Relaxed crystal structures

NaBF4 (I41/amd), relaxed in r2SCAN+rVV10:
{"group": "I4_1/amd", "origin": 2, "cell": {"a": 6.702, "c": 5.89}, "sites": [["Na", "4a", 0, 0.75, 0.125], ["B", "4b", 0, 0.25, 0.375], ["F", "16h", 0, 0.4189, 0.2345]]}

KB2F7 (Cm), relaxed in r2SCAN+rVV10:
{"group": "Cm", "cell": {"a": 8.053, "b": 5.4, "c": 6.844, "beta": 112.2}, "sites": [["K", "2a", 0.5596, 0, 0.488], ["F", "2a", -0.0371, 0, 0.0168], ["B", "2a", 0.1122, 0, 0.2342], ["B", "2a", 0.9921, 0, 0.8007], ["F", "2a", 0.026, 0, 0.3735], ["F", "4b", 0.2096, 0.2119, 0.249], ["F", "4b", 0.9052, 0.2106, 0.7027], ["F", "2a", 0.1706, 0, 0.8504]]}

KBF4 (F-43m), relaxed in r2SCAN+rVV10:
{"group": "F-43m", "cell": {"a": 7.277}, "sites": [["B", "4a", 0, 0, 0], ["K", "4d", 0.75, 0.75, 0.75], ["F", "16e", 0.1108, 0.1108, 0.1108]]}

KB2F7 (P1), relaxed in r2SCAN+rVV10:
{"group": "P1", "cell": {"a": 4.558, "b": 4.836, "c": 6.515, "alpha": 109.2, "beta": 106.12, "gamma": 90.96}, "sites": [["K", "1a", 0, 0, 0], ["B", "1a", 0.4859, 0.4, 0.7501], ["B", "1a", 0.5066, 0.5513, 0.3738], ["F", "1a", 0.257, 0.6495, 0.2587], ["F", "1a", 0.3356, 0.1612, 0.7576], ["F", "1a", 0.3584, 0.3852, 0.5012], ["F", "1a", 0.4248, 0.6673, 0.8795], ["F", "1a", 0.6174, 0.3277, 0.2337], ["F", "1a", 0.7243, 0.7633, 0.5359], ["F", "1a", 0.7972, 0.3914, 0.7915]]}

KB2F7 (Pc), relaxed in r2SCAN+rVV10:
{"group": "Pc", "cell": {"a": 4.806, "b": 4.506, "c": 12.545, "beta": 109.64}, "sites": [["K", "2a", 0, 0.1905, 0], ["B", "2a", 0.3977, 0.3868, 0.3801], ["B", "2a", 0.5524, 0.5355, 0.1907], ["F", "2a", 0.6565, 0.3317, 0.133], ["F", "2a", 0.1464, 0.2515, 0.382], ["F", "2a", 0.4153, 0.3251, 0.263], ["F", "2a", 0.6523, 0.27, 0.4557], ["F", "2a", 0.3089, 0.6856, 0.1229], ["F", "2a", 0.7582, 0.7058, 0.265], ["F", "2a", 0.3901, 0.6898, 0.3903]]}
